Relaxed structures from a DFT study of the Lomer edge dislocation in SiC (F-43m)

They can include metastable forms and reference structures, such as a clean host or a free molecule. Learned potentials proposed many of the starting structures, and made any amorphous part.

A clean dipole's atoms and cell (140 C and 140 Si atoms), relaxed in r2SCAN:
280
Lattice="15.3561 -15.482 -1.5404 15.3562 15.482 1.5401 0 0 6.1609" pbc="T T T"
Si 15.314 -13.822 0
C 13.917 -12.654 0
C 16.969 -12.726 0
Si 15.748 -9.398 0
Si 18.829 -9.444 0
Si 12.738 -9.321 0
Si 9.73 -9.209 0
C 20.433 -8.354 0
C 14.277 -8.266 0
C 17.315 -8.306 0
C 8.188 -8.196 0
C 11.271 -8.209 0
Si 6.65 -5.163 0
Si 9.727 -5.163 0
Si 12.736 -5.073 0
Si 15.732 -4.99 0
Si 18.821 -4.95 0
Si 21.967 -4.881 0
Si 25.122 -4.881 0
C 8.188 -4.178 0
C 5.179 -4.06 0
C 11.198 -4.06 0
C 14.165 -3.907 0
C 17.216 -3.861 0
C 20.34 -3.792 0
C 26.749 -3.792 0
C 23.545 -3.694 0
Si 7.038 -1.04 0
Si 9.338 -1.04 0
Si 4.178 -0.679 0
Si 12.199 -0.679 0
Si 1.126 -0.584 0
Si 15.251 -0.584 0
Si 18.356 -0.517 0
Si 28.734 -0.517 0
Si 21.551 -0.366 0
Si 25.538 -0.366 0
C 15.068 -14.908 1.54
Si 14.075 -11.566 1.54
Si 17.124 -11.633 1.54
C 18.761 -10.562 1.54
C 15.665 -10.491 1.54
C 12.678 -10.376 1.54
Si 8.188 -7.184 1.54
Si 11.273 -7.188 1.54
Si 14.288 -7.197 1.54
Si 17.326 -7.194 1.54
Si 20.436 -7.205 1.54
Si 23.545 -7.209 1.54
C 6.642 -6.177 1.54
C 9.735 -6.177 1.54
C 12.779 -6.119 1.54
C 15.789 -6.083 1.54
C 18.868 -6.076 1.54
C 21.989 -6.037 1.54
Si 8.188 -3.175 1.54
Si 5.251 -3.018 1.54
Si 11.125 -3.017 1.54
Si 14.041 -2.823 1.54
Si 17.097 -2.76 1.54
Si 20.257 -2.668 1.54
Si 26.832 -2.668 1.54
Si 23.545 -2.538 1.54
C 6.772 -2.049 1.54
C 9.604 -2.049 1.54
C 3.93 -1.76 1.54
C 12.446 -1.76 1.54
C 15.465 -1.672 1.54
C 18.56 -1.613 1.54
C 28.529 -1.613 1.54
C 21.772 -1.482 1.54
C 25.317 -1.482 1.54
Si 6.235 1.434 1.54
Si 10.142 1.434 1.54
Si 3.048 1.596 1.54
Si 13.329 1.596 1.54
Si 16.419 1.66 1.54
Si 19.44 1.757 1.54
Si 27.65 1.757 1.54
Si 22.256 2.084 1.54
Si 24.834 2.084 1.54
C 8.188 2.408 1.54
C 4.78 2.654 1.54
C 11.596 2.654 1.54
C 14.764 2.756 1.54
C 17.816 2.828 1.54
C 20.702 3.046 1.54
C 26.387 3.046 1.54
C 23.545 3.32 1.54
Si 6.623 5.944 1.54
Si 9.754 5.944 1.54
Si 12.904 6.038 1.54
Si 15.985 6.083 1.54
Si 18.995 6.161 1.54
Si 22.003 6.273 1.54
C 8.188 7.109 1.54
C 11.3 7.128 1.54
C 14.418 7.176 1.54
C 17.456 7.216 1.54
C 20.462 7.273 1.54
Si 18.997 10.409 1.54
Si 12.912 10.532 1.54
Si 16.001 10.492 1.54
C 14.517 11.62 1.54
C 17.568 11.574 1.54
Si 15.314 -13.822 3.08
C 13.917 -12.654 3.08
C 16.969 -12.726 3.08
Si 15.748 -9.398 3.08
Si 18.829 -9.444 3.08
Si 12.738 -9.321 3.08
Si 9.73 -9.209 3.08
C 20.433 -8.354 3.08
C 14.277 -8.266 3.08
C 17.315 -8.306 3.08
C 8.188 -8.196 3.08
C 11.271 -8.209 3.08
Si 6.65 -5.163 3.081
Si 9.727 -5.163 3.08
Si 12.736 -5.073 3.08
Si 15.732 -4.99 3.08
Si 18.821 -4.95 3.08
Si 21.967 -4.881 3.08
Si 25.122 -4.881 3.08
C 8.188 -4.178 3.081
C 5.179 -4.06 3.081
C 11.198 -4.06 3.08
C 14.165 -3.907 3.08
C 17.216 -3.861 3.08
C 20.34 -3.792 3.08
C 26.749 -3.792 3.08
C 23.545 -3.694 3.08
Si 7.038 -1.04 3.08
Si 9.338 -1.04 3.081
Si 4.178 -0.679 3.081
Si 12.199 -0.679 3.08
Si 1.126 -0.584 3.081
Si 15.251 -0.584 3.08
Si 18.356 -0.517 3.08
Si 28.734 -0.517 3.08
Si 21.551 -0.366 3.08
Si 25.538 -0.366 3.08
C 5.898 0.376 3.08
C 10.479 0.376 3.08
C 2.799 0.513 3.08
C 13.577 0.514 3.08
C 16.665 0.575 3.08
C 19.762 0.671 3.08
C 27.328 0.671 3.08
C 22.726 1.067 3.08
C 24.363 1.067 3.08
Si 8.188 3.576 3.08
Si 4.908 3.76 3.08
Si 11.469 3.76 3.08
Si 14.609 3.849 3.08
Si 17.659 3.916 3.08
Si 20.61 4.098 3.08
Si 26.479 4.098 3.08
Si 23.545 4.286 3.08
C 6.597 4.782 3.08
C 9.78 4.782 3.08
C 12.972 4.92 3.081
C 16.068 4.991 3.08
C 19.055 5.106 3.08
C 22.014 5.268 3.08
C 25.075 5.268 3.08
Si 11.297 8.277 3.081
Si 14.407 8.288 3.081
Si 17.445 8.285 3.08
Si 20.46 8.294 3.08
C 9.744 9.445 3.081
C 12.865 9.406 3.081
C 15.944 9.398 3.08
C 18.954 9.362 3.08
Si 14.636 12.722 3.08
Si 17.691 12.659 3.08
C 16.268 13.81 3.08
C 15.068 -14.908 4.621
Si 14.075 -11.566 4.621
Si 17.124 -11.633 4.621
C 18.761 -10.562 4.621
C 15.665 -10.491 4.621
C 12.678 -10.376 4.621
Si 8.188 -7.184 4.621
Si 11.273 -7.188 4.621
Si 14.288 -7.197 4.621
Si 17.326 -7.194 4.621
Si 20.436 -7.205 4.621
Si 23.545 -7.209 4.621
C 6.642 -6.177 4.621
C 9.735 -6.177 4.621
C 12.779 -6.119 4.621
C 15.789 -6.083 4.621
C 18.868 -6.076 4.621
C 21.989 -6.037 4.621
Si 8.188 -3.175 4.621
Si 5.251 -3.018 4.621
Si 11.125 -3.017 4.621
Si 14.041 -2.823 4.621
Si 17.097 -2.76 4.621
Si 20.257 -2.668 4.621
Si 26.832 -2.668 4.621
Si 23.545 -2.538 4.621
C 6.772 -2.049 4.621
C 9.604 -2.049 4.621
C 3.93 -1.76 4.621
C 12.446 -1.76 4.621
C 15.465 -1.672 4.621
C 18.56 -1.613 4.621
C 28.529 -1.613 4.621
C 21.772 -1.482 4.621
C 25.317 -1.482 4.621
Si 6.235 1.434 4.621
Si 10.142 1.434 4.621
Si 3.048 1.596 4.621
Si 13.329 1.596 4.621
Si 16.419 1.66 4.621
Si 19.44 1.756 4.621
Si 27.65 1.757 4.621
Si 22.256 2.084 4.621
Si 24.834 2.084 4.621
C 8.188 2.408 4.621
C 4.78 2.654 4.621
C 11.596 2.654 4.621
C 14.764 2.756 4.621
C 17.816 2.828 4.621
C 20.702 3.046 4.621
C 26.387 3.046 4.621
C 23.545 3.32 4.621
Si 6.623 5.944 4.621
Si 9.754 5.944 4.621
Si 12.904 6.038 4.621
Si 15.985 6.083 4.621
Si 18.995 6.161 4.621
Si 22.003 6.273 4.621
C 8.188 7.109 4.621
C 11.3 7.128 4.621
C 14.418 7.176 4.621
C 17.456 7.216 4.621
C 20.462 7.273 4.621
Si 18.997 10.409 4.621
Si 12.912 10.532 4.621
Si 16.001 10.492 4.621
C 14.517 11.62 4.621
C 17.568 11.574 4.621
C 5.898 0.376 6.161
C 10.479 0.376 6.161
C 2.799 0.513 6.161
C 13.577 0.514 6.161
C 16.665 0.575 6.161
C 19.762 0.671 6.161
C 27.328 0.671 6.161
C 22.726 1.067 6.161
C 24.363 1.067 6.161
Si 8.188 3.576 6.161
Si 4.908 3.76 6.161
Si 11.469 3.76 6.161
Si 14.609 3.849 6.161
Si 17.659 3.916 6.161
Si 20.61 4.098 6.161
Si 26.479 4.098 6.161
Si 23.545 4.286 6.161
C 6.597 4.782 6.161
C 9.78 4.782 6.161
C 12.972 4.92 6.161
C 16.068 4.991 6.161
C 19.055 5.106 6.161
C 22.014 5.268 6.161
C 25.075 5.268 6.161
Si 11.297 8.277 6.161
Si 14.407 8.288 6.161
Si 17.445 8.285 6.161
Si 20.46 8.294 6.161
C 9.744 9.445 6.161
C 12.865 9.406 6.161
C 15.944 9.398 6.161
C 18.954 9.362 6.161
Si 14.636 12.722 6.161
Si 17.691 12.659 6.161
C 16.268 13.81 6.161

A clean dipole's atoms and cell (140 C and 140 Si atoms), relaxed in r2SCAN:
280
Lattice="15.8753 -15.4184 -1.5699 15.1158 15.4184 1.5576 0 0 6.1609" pbc="T T T"
C 8.679 -5.188 -0.052
Si 15.994 -14.874 -0.033
C 14.543 -13.744 -0.034
Si 13.266 -10.455 -0.033
Si 16.34 -10.456 -0.028
Si 19.446 -10.463 -0.02
C 11.771 -9.357 -0.035
C 14.824 -9.372 -0.03
C 21.055 -9.366 -0.011
C 17.922 -9.337 -0.022
Si 7.149 -6.191 -0.041
Si 10.219 -6.224 -0.043
Si 13.279 -6.194 -0.038
Si 16.343 -6.084 -0.023
Si 19.499 -5.937 -0.017
Si 22.671 -5.936 -0.015
C 11.73 -5.171 -0.049
C 5.665 -5.076 -0.043
C 14.752 -5.055 -0.024
C 17.839 -4.918 -0.019
C 24.281 -4.838 -0.017
C 21.071 -4.746 -0.016
Si 9.823 -2.148 -0.045
Si 7.47 -2.007 -0.039
Si 12.787 -1.899 -0.021
Si 4.489 -1.742 -0.005
Si 15.768 -1.7 -0.016
Si 29.328 -1.656 -0.019
Si 18.863 -1.569 -0.016
Si 26.218 -1.595 -0.018
Si 23.024 -1.231 -0.017
C 11.127 -0.878 -0.005
C 6.161 -0.689 0.011
C 3.051 -0.583 -0.003
C 14.067 -0.618 -0.013
C 27.876 -0.518 -0.018
C 17.048 -0.427 -0.014
C 24.819 -0.391 -0.017
Si 14.669 -12.653 1.508
Si 17.747 -12.672 1.512
C 16.262 -11.551 1.511
C 19.37 -11.577 1.52
C 13.201 -11.53 1.507
Si 8.708 -8.264 1.502
Si 11.778 -8.308 1.503
Si 14.847 -8.296 1.51
Si 17.949 -8.226 1.519
Si 21.079 -8.228 1.528
C 10.249 -7.252 1.497
C 13.307 -7.242 1.506
C 16.377 -7.17 1.517
C 19.518 -7.075 1.524
C 22.658 -7.096 1.527
Si 8.652 -4.199 1.514
Si 11.665 -4.154 1.495
Si 5.692 -4.035 1.507
Si 14.643 -3.981 1.513
Si 17.733 -3.822 1.521
Si 24.328 -3.694 1.523
Si 21.065 -3.587 1.523
C 10.139 -3.171 1.483
C 7.222 -3.052 1.504
C 13.049 -2.954 1.514
C 4.298 -2.83 1.533
C 16.047 -2.783 1.521
C 26.044 -2.692 1.522
C 19.195 -2.622 1.524
C 22.771 -2.454 1.523
Si 3.189 0.514 1.54
Si 13.776 0.468 1.53
Si 28.06 0.576 1.523
Si 16.735 0.651 1.528
Si 25.074 0.691 1.523
Si 22.296 0.769 1.526
Si 19.513 0.945 1.527
C 12.023 1.525 1.533
C 4.831 1.592 1.544
C 1.732 1.651 1.538
C 15.085 1.715 1.53
C 26.651 1.743 1.523
C 23.739 1.919 1.523
C 17.97 1.963 1.527
C 20.932 2.026 1.525
Si 13.113 4.932 1.54
Si 25.34 5.031 1.523
Si 16.193 5.063 1.533
Si 19.256 5.114 1.528
Si 22.306 5.123 1.524
C 11.478 5.959 1.549
C 14.613 6.091 1.539
C 23.841 6.128 1.522
C 17.7 6.151 1.532
C 20.764 6.161 1.526
Si 13.09 9.35 1.547
Si 19.238 9.315 1.526
Si 16.194 9.358 1.542
C 14.683 10.449 1.546
C 17.757 10.434 1.543
Si 16.537 13.737 1.55
Si 10.87 0.112 1.581
Si 6.262 0.403 1.565
C 8.012 1.315 1.62
Si 9.919 4.77 1.557
Si 6.724 4.864 1.565
C 8.338 5.96 1.559
Si 9.953 9.396 1.553
C 11.575 10.472 1.551
C 15.081 14.868 1.552
C 9.005 0.218 1.941
C 8.712 -0.938 2.627
Si 15.999 -14.874 3.047
C 14.546 -13.744 3.048
Si 13.265 -10.454 3.047
C 11.77 -9.354 3.044
C 14.824 -9.372 3.049
Si 7.143 -6.205 3.044
Si 10.226 -6.237 3.042
Si 13.278 -6.194 3.049
C 8.682 -5.225 3.038
C 11.729 -5.173 3.043
C 5.661 -5.088 3.049
Si 10.061 -2.129 2.99
Si 7.241 -1.927 2.992
Si 16.34 -10.456 3.051
Si 19.445 -10.463 3.061
C 21.058 -9.372 3.071
C 17.923 -9.337 3.057
Si 16.34 -6.08 3.057
Si 19.497 -5.936 3.063
Si 22.671 -5.936 3.066
C 14.746 -5.048 3.057
C 17.836 -4.916 3.062
C 24.281 -4.837 3.064
C 21.07 -4.745 3.064
Si 12.897 -1.91 3.069
Si 4.4 -1.732 3.083
Si 15.804 -1.696 3.061
Si 29.319 -1.655 3.062
Si 18.875 -1.566 3.065
Si 26.216 -1.595 3.063
Si 23.024 -1.23 3.063
C 11.357 -0.895 3.082
C 5.955 -0.666 3.099
C 2.981 -0.58 3.077
C 14.158 -0.621 3.06
C 27.868 -0.518 3.063
C 17.087 -0.43 3.066
C 24.817 -0.391 3.063
C 19.699 -0.011 3.066
Si 11.736 2.621 3.069
Si 4.995 2.687 3.095
Si 14.865 2.801 3.07
Si 26.751 2.824 3.063
Si 17.842 2.99 3.068
Si 20.859 3.048 3.066
Si 23.775 2.964 3.064
C 9.949 3.593 3.095
C 6.675 3.729 3.103
C 13.199 3.822 3.078
C 16.264 4.004 3.073
C 25.315 3.983 3.063
C 19.311 4.079 3.068
C 22.331 4.105 3.064
Si 8.346 7.12 3.098
Si 11.473 7.103 3.09
Si 14.604 7.179 3.081
Si 17.687 7.209 3.072
Si 20.742 7.19 3.064
C 13.043 8.239 3.087
C 22.279 8.197 3.057
C 9.921 8.253 3.094
C 16.153 8.277 3.081
C 19.22 8.262 3.068
Si 14.779 11.547 3.087
Si 17.841 11.522 3.083
Si 11.661 11.58 3.091
C 16.377 12.643 3.089
C 13.298 12.665 3.09
Si 8.218 2.503 3.164
Si 8.648 -4.181 4.548
C 10.11 -3.117 4.549
C 7.243 -2.995 4.536
Si 14.668 -12.652 4.588
Si 17.746 -12.669 4.592
C 19.369 -11.573 4.599
C 13.201 -11.528 4.587
C 16.26 -11.549 4.591
Si 8.708 -8.266 4.585
Si 11.779 -8.311 4.586
Si 14.849 -8.298 4.59
Si 17.95 -8.226 4.598
Si 21.078 -8.227 4.608
C 10.25 -7.257 4.584
C 13.311 -7.247 4.587
C 16.377 -7.171 4.596
C 19.518 -7.075 4.603
C 22.657 -7.096 4.606
Si 11.648 -4.13 4.577
Si 5.707 -4.011 4.578
Si 14.642 -3.983 4.604
Si 17.731 -3.821 4.604
Si 24.328 -3.694 4.604
Si 21.065 -3.587 4.605
C 13.052 -2.957 4.607
C 4.296 -2.831 4.614
C 16.044 -2.781 4.603
C 26.044 -2.692 4.603
C 19.194 -2.622 4.605
C 22.771 -2.454 4.604
Si 10.933 0.089 4.603
Si 6.36 0.414 4.638
Si 13.797 0.444 4.601
Si 3.208 0.514 4.62
Si 16.736 0.647 4.606
Si 28.061 0.576 4.603
Si 25.074 0.691 4.603
Si 22.295 0.769 4.604
Si 19.512 0.945 4.606
C 11.994 1.545 4.612
C 4.869 1.585 4.635
C 1.743 1.651 4.623
C 15.079 1.717 4.611
C 26.651 1.742 4.604
C 23.739 1.919 4.604
C 17.967 1.963 4.609
C 20.931 2.025 4.607
Si 9.922 4.764 4.64
Si 13.113 4.93 4.621
Si 25.34 5.032 4.602
Si 16.194 5.064 4.613
Si 19.256 5.116 4.608
Si 22.306 5.124 4.604
C 8.339 5.955 4.641
C 11.478 5.958 4.631
C 14.613 6.09 4.62
C 23.841 6.13 4.601
C 17.701 6.153 4.612
C 20.765 6.164 4.605
Si 19.235 9.311 4.613
Si 9.953 9.397 4.633
Si 13.091 9.35 4.628
Si 16.195 9.36 4.622
C 14.684 10.45 4.627
C 17.76 10.437 4.623
C 11.575 10.472 4.631
Si 16.508 13.74 4.631
C 15.057 14.867 4.633
C 8.056 1.407 4.672
Si 6.727 4.854 4.653
C 19.682 -0.01 6.147
Si 26.751 2.824 6.144
Si 17.842 2.99 6.149
Si 20.859 3.049 6.146
Si 23.775 2.964 6.144
C 25.315 3.984 6.143
C 19.311 4.081 6.148
C 22.331 4.106 6.144
Si 20.741 7.188 6.147
C 22.279 8.192 6.144
Si 8.237 2.456 6.195
Si 11.736 2.619 6.169
Si 4.995 2.693 6.173
Si 14.866 2.802 6.155
C 9.954 3.585 6.186
C 6.686 3.715 6.206
C 13.2 3.821 6.159
C 16.265 4.005 6.152
Si 8.346 7.121 6.178
Si 11.474 7.104 6.17
Si 14.603 7.179 6.161
Si 17.685 7.207 6.154
C 13.043 8.239 6.167
C 9.921 8.253 6.173
C 16.153 8.277 6.161
C 19.217 8.257 6.151
Si 14.779 11.547 6.169
Si 17.841 11.52 6.168
Si 11.661 11.58 6.172
C 16.377 12.643 6.17
C 13.297 12.665 6.171

A clean dipole's atoms and cell (140 C and 140 Si atoms), relaxed in r2SCAN:
280
Lattice="15.8281 -15.4688 -1.5984 15.0024 15.4688 1.6109 0 0 6.1609" pbc="T T T"
Si 22.301 -5.965 -0.051
C 23.935 -4.91 -0.064
C 20.698 -4.771 -0.058
Si 15.664 -14.929 -0.045
C 14.181 -13.812 -0.038
C 17.292 -13.826 -0.041
Si 12.936 -10.523 -0.017
Si 16.004 -10.511 -0.03
Si 19.098 -10.498 -0.036
C 11.454 -9.416 0.008
C 14.492 -9.428 -0.019
C 17.576 -9.379 -0.032
C 20.687 -9.376 -0.03
Si 9.937 -6.272 0.018
Si 6.859 -6.238 0.021
Si 12.961 -6.224 0
Si 16.004 -6.088 -0.02
Si 19.129 -5.948 -0.042
C 8.393 -5.264 0.018
C 11.422 -5.197 0.011
C 5.385 -5.114 0.016
C 14.411 -5.061 -0.004
C 17.493 -4.907 -0.027
Si 9.565 -2.211 0.015
Si 7.213 -2.06 0.016
Si 12.504 -1.933 0.011
Si 4.247 -1.744 0.014
Si 15.44 -1.691 0.004
Si 28.921 -1.659 0.016
Si 25.826 -1.613 0.01
Si 18.562 -1.474 -0.033
C 10.918 -0.992 0.015
C 5.927 -0.698 0.016
C 2.806 -0.583 0.014
C 13.768 -0.63 0.011
C 16.763 -0.463 0.005
C 27.457 -0.533 0.02
C 24.403 -0.449 0.02
C 8.864 0.719 0.723
C 22.455 -2.581 1.389
Si 19.375 0.908 1.407
Si 14.331 -12.719 1.505
Si 17.42 -12.726 1.501
C 12.859 -11.607 1.517
C 15.928 -11.613 1.507
C 19.042 -11.624 1.501
Si 11.472 -8.362 1.546
Si 14.52 -8.341 1.523
Si 17.599 -8.256 1.507
Si 20.701 -8.229 1.498
C 12.991 -7.286 1.539
C 16.039 -7.194 1.518
C 19.151 -7.088 1.5
C 22.288 -7.115 1.493
Si 14.302 -3.987 1.547
Si 17.391 -3.793 1.517
Si 23.988 -3.775 1.456
Si 20.684 -3.61 1.476
C 15.694 -2.781 1.539
C 25.664 -2.725 1.531
C 18.848 -2.575 1.509
Si 10.521 0.091 1.466
Si 6.079 0.423 1.538
Si 13.464 0.457 1.549
Si 16.488 0.618 1.544
C 7.758 1.498 1.453
C 17.782 1.936 1.533
C 9.959 -7.296 1.558
Si 8.363 -4.261 1.561
Si 11.344 -4.168 1.557
Si 5.429 -4.058 1.556
C 9.81 -3.196 1.567
C 6.955 -3.088 1.559
C 12.71 -2.962 1.563
C 4.06 -2.83 1.554
Si 2.946 0.517 1.553
Si 27.551 0.563 1.565
Si 24.394 0.654 1.572
C 11.706 1.503 1.55
C 4.6 1.591 1.552
C 14.808 1.694 1.559
C 26.065 1.708 1.582
Si 9.611 4.817 1.565
Si 6.398 4.933 1.575
Si 12.786 4.924 1.571
Si 24.91 5.024 1.635
Si 15.848 5.056 1.583
Si 18.879 5.14 1.637
C 8.019 6.001 1.565
C 11.165 5.981 1.571
C 14.275 6.095 1.583
C 17.332 6.17 1.616
C 20.371 6.193 1.639
C 23.442 6.154 1.642
Si 18.851 9.341 1.623
Si 9.644 9.399 1.557
Si 12.76 9.377 1.586
Si 15.841 9.391 1.605
C 11.246 10.499 1.584
C 14.339 10.49 1.602
C 17.394 10.484 1.617
Si 16.178 13.791 1.62
C 14.713 14.914 1.622
C 22.934 1.966 1.663
Si 21.912 5.168 1.672
C 21.263 1.806 1.887
Si 22.723 -1.532 2.937
Si 21.268 0.164 2.921
Si 15.686 -14.929 3.036
C 14.22 -13.811 3.042
C 17.305 -13.826 3.04
Si 16.001 -10.512 3.05
Si 19.096 -10.498 3.039
C 17.574 -9.379 3.046
C 20.686 -9.377 3.027
Si 22.3 -5.96 3.031
Si 19.131 -5.947 3.04
C 23.924 -4.887 3.021
C 20.705 -4.767 3.024
Si 18.487 -1.481 3.048
C 19.462 0.033 3.019
Si 12.932 -10.525 3.064
C 11.451 -9.416 3.086
C 14.489 -9.428 3.061
Si 9.937 -6.276 3.098
Si 6.858 -6.241 3.102
Si 12.965 -6.229 3.081
Si 16.009 -6.093 3.062
C 8.392 -5.272 3.098
C 11.426 -5.208 3.091
C 5.385 -5.116 3.097
C 14.42 -5.073 3.077
C 17.495 -4.91 3.055
Si 9.519 -2.182 3.095
Si 7.183 -2.046 3.096
Si 12.422 -1.88 3.09
Si 4.244 -1.737 3.094
Si 15.409 -1.692 3.08
Si 28.915 -1.66 3.091
Si 25.812 -1.61 3.075
C 10.725 -0.837 3.095
C 5.928 -0.668 3.097
C 2.803 -0.579 3.094
C 13.719 -0.616 3.092
C 16.727 -0.457 3.089
C 24.358 -0.45 3.091
C 27.446 -0.533 3.098
Si 7.984 2.53 3.099
Si 11.435 2.583 3.1
Si 4.726 2.698 3.098
Si 14.555 2.776 3.103
Si 26.281 2.793 3.13
Si 17.535 2.956 3.096
C 9.657 3.62 3.1
C 6.397 3.741 3.098
C 12.883 3.806 3.105
C 15.951 3.984 3.107
C 18.991 4.056 3.141
Si 11.16 7.123 3.11
Si 8.026 7.161 3.098
Si 14.264 7.19 3.126
C 9.61 8.27 3.102
C 12.715 8.266 3.125
C 15.796 8.307 3.146
Si 11.33 11.608 3.131
Si 14.433 11.59 3.147
C 12.951 12.707 3.148
Si 23.312 2.956 3.235
C 24.866 3.961 3.173
C 21.956 4.188 3.23
Si 17.315 7.226 3.152
Si 20.344 7.22 3.174
Si 23.424 7.173 3.182
C 21.879 8.209 3.173
C 18.83 8.29 3.163
Si 17.484 11.571 3.159
C 16.026 12.696 3.158
Si 20.578 3.055 3.261
C 22.435 -2.571 4.526
Si 14.326 -12.719 4.587
Si 17.412 -12.723 4.582
C 12.853 -11.607 4.602
C 15.921 -11.612 4.589
C 19.022 -11.617 4.582
Si 11.472 -8.363 4.629
Si 14.521 -8.341 4.605
Si 17.601 -8.258 4.589
Si 20.711 -8.242 4.578
C 9.962 -7.293 4.641
C 12.991 -7.287 4.621
C 16.041 -7.195 4.601
C 19.157 -7.096 4.581
C 22.291 -7.122 4.572
Si 8.363 -4.261 4.634
Si 11.344 -4.167 4.627
Si 5.429 -4.058 4.636
Si 14.302 -3.985 4.611
Si 17.389 -3.791 4.595
Si 23.98 -3.765 4.569
Si 20.68 -3.608 4.562
C 9.809 -3.195 4.624
C 6.955 -3.088 4.634
C 12.71 -2.96 4.615
C 4.06 -2.829 4.633
C 15.694 -2.778 4.616
C 25.655 -2.711 4.613
C 18.85 -2.575 4.579
Si 2.953 0.516 4.637
Si 13.426 0.456 4.641
Si 16.392 0.622 4.638
Si 27.619 0.561 4.646
Si 19.159 0.96 4.633
C 11.685 1.503 4.647
C 4.603 1.591 4.642
C 14.746 1.696 4.644
C 17.613 1.949 4.638
Si 9.612 4.816 4.639
Si 6.398 4.932 4.622
Si 12.79 4.921 4.647
C 8.02 6 4.631
C 11.168 5.979 4.644
Si 9.639 9.408 4.641
Si 10.509 0.089 4.727
Si 6.08 0.422 4.656
Si 24.59 0.657 4.659
C 7.756 1.497 4.746
C 26.188 1.707 4.659
Si 15.855 5.047 4.656
Si 24.906 5.026 4.713
Si 18.901 5.115 4.692
Si 21.899 5.184 4.749
C 14.281 6.091 4.659
C 17.346 6.152 4.684
C 20.365 6.201 4.717
C 23.44 6.158 4.732
Si 18.852 9.34 4.704
Si 12.759 9.378 4.669
Si 15.839 9.393 4.687
C 11.246 10.499 4.668
C 14.338 10.492 4.685
C 17.394 10.483 4.698
Si 16.175 13.791 4.699
C 14.709 14.914 4.702
C 23.255 1.875 4.773
C 20.506 2.118 4.821
Si 21.726 0.695 5.112
C 8.86 0.717 5.476
Si 22.7 -1.356 6.02
C 19.634 -0.043 6.062
Si 11.412 2.607 6.182
Si 4.7 2.717 6.178
Si 7.82 2.745 6.181
Si 14.54 2.779 6.186
Si 26.272 2.794 6.21
Si 17.497 2.976 6.185
C 9.609 3.679 6.182
C 12.871 3.817 6.189
C 6.305 3.858 6.179
C 15.927 3.995 6.199
Si 11.159 7.118 6.188
Si 8.028 7.153 6.177
Si 14.265 7.186 6.205
Si 17.321 7.218 6.23
C 9.611 8.264 6.179
C 12.716 8.261 6.204
C 15.8 8.3 6.222
C 18.83 8.288 6.245
Si 11.326 11.614 6.211
Si 14.43 11.593 6.227
Si 17.483 11.572 6.238
C 12.948 12.712 6.228
C 16.025 12.698 6.238
Si 23.311 2.97 6.262
Si 20.461 3.115 6.271
C 24.861 3.975 6.257
C 18.927 4.113 6.272
C 21.913 4.154 6.296
Si 20.343 7.217 6.259
Si 23.428 7.179 6.265
C 21.879 8.208 6.255
